Relaxed crystal structures

LiPt2Cu (Cmmm), relaxed in r2SCAN:
{"group": "Cmmm", "cell": {"a": 5.453, "b": 7.172, "c": 2.73}, "sites": [["Li", "2a", 0, 0, 0], ["Pt", "4f", 0.25, 0.25, 0.5], ["Cu", "2b", 0.5, 0, 0]]}

Li2Cu3Al (R-3m), relaxed in r2SCAN:
{"group": "R-3m", "cell": {"a": 4.937, "c": 11.976}, "sites": [["Al", "3a", 0, 0, 0], ["Cu", "9d", 0.5, 0, 0.5], ["Li", "6c", 0, 0, 0.3778]]}

Li3CuZn2In2 (I-4m2), relaxed in r2SCAN:
{"group": "I-4m2", "cell": {"a": 4.456, "c": 12.893}, "sites": [["Li", "2a", 0, 0, 0], ["Li", "4f", 0, 0.5, 0.1224], ["Cu", "2b", 0, 0, 0.5], ["In", "4f", 0, 0.5, 0.8839], ["Zn", "4e", 0, 0, 0.248]]}

Li3Cu2ZnIn2 (I-4m2), relaxed in r2SCAN:
{"group": "I-4m2", "cell": {"a": 4.446, "c": 12.63}, "sites": [["Li", "2a", 0, 0, 0], ["Li", "4f", 0, 0.5, 0.1313], ["Zn", "2b", 0, 0, 0.5], ["In", "4f", 0, 0.5, 0.871], ["Cu", "4e", 0, 0, 0.2487]]}

Li3Mg2Cu2Al (I-4m2), relaxed in r2SCAN:
{"group": "I-4m2", "cell": {"a": 4.465, "c": 12.834}, "sites": [["Li", "2a", 0, 0, 0], ["Li", "4f", 0, 0.5, 0.1378], ["Al", "2b", 0, 0, 0.5], ["Mg", "4f", 0, 0.5, 0.8635], ["Cu", "4e", 0, 0, 0.2575]]}

Li3CuInSn2 (R3m), relaxed in r2SCAN:
{"group": "R3m", "cell": {"a": 4.581, "c": 22.844}, "sites": [["Li", "3a", 0, 0, 0], ["Li", "3a", 0, 0, 0.1576], ["Li", "3a", 0, 0, 0.8789], ["Cu", "3a", 0, 0, 0.2719], ["Sn", "3a", 0, 0, 0.4552], ["Sn", "3a", 0, 0, 0.6004], ["In", "3a", 0, 0, 0.7356]]}

Li3MgCuSn2 (R3m), relaxed in r2SCAN:
{"group": "R3m", "cell": {"a": 4.6, "c": 20.804}, "sites": [["Li", "3a", 0, 0, 0], ["Li", "3a", 0, 0, 0.1578], ["Li", "3a", 0, 0, 0.8699], ["Cu", "3a", 0, 0, 0.2892], ["Sn", "3a", 0, 0, 0.4377], ["Sn", "3a", 0, 0, 0.5898], ["Mg", "3a", 0, 0, 0.7278]]}

Li3Mg3Cu (R3m), relaxed in r2SCAN:
{"group": "R3m", "cell": {"a": 4.7, "c": 20.022}, "sites": [["Li", "3a", 0, 0, 0], ["Li", "3a", 0, 0, 0.1352], ["Li", "3a", 0, 0, 0.8539], ["Mg", "3a", 0, 0, 0.2909], ["Cu", "3a", 0, 0, 0.4227], ["Mg", "3a", 0, 0, 0.5556], ["Mg", "3a", 0, 0, 0.7164]]}

Li3Mg3Cu2 (I-4m2), relaxed in r2SCAN:
{"group": "I-4m2", "cell": {"a": 4.108, "c": 16.257}, "sites": [["Li", "2a", 0, 0, 0], ["Li", "4f", 0, 0.5, 0.147], ["Mg", "2b", 0, 0, 0.5], ["Mg", "4f", 0, 0.5, 0.855], ["Cu", "4e", 0, 0, 0.2498]]}

Li3Mg3Cu (R3m), relaxed in r2SCAN:
{"group": "R3m", "cell": {"a": 4.665, "c": 20.525}, "sites": [["Li", "3a", 0, 0, 0], ["Li", "3a", 0, 0, 0.1622], ["Li", "3a", 0, 0, 0.8634], ["Cu", "3a", 0, 0, 0.3001], ["Mg", "3a", 0, 0, 0.4335], ["Mg", "3a", 0, 0, 0.581], ["Mg", "3a", 0, 0, 0.7166]]}

Li3Mg2CuTl (R3m), relaxed in r2SCAN:
{"group": "R3m", "cell": {"a": 4.645, "c": 19.911}, "sites": [["Li", "3a", 0, 0, 0], ["Li", "3a", 0, 0, 0.1416], ["Li", "3a", 0, 0, 0.8582], ["Tl", "3a", 0, 0, 0.2909], ["Cu", "3a", 0, 0, 0.4277], ["Mg", "3a", 0, 0, 0.5612], ["Mg", "3a", 0, 0, 0.7202]]}
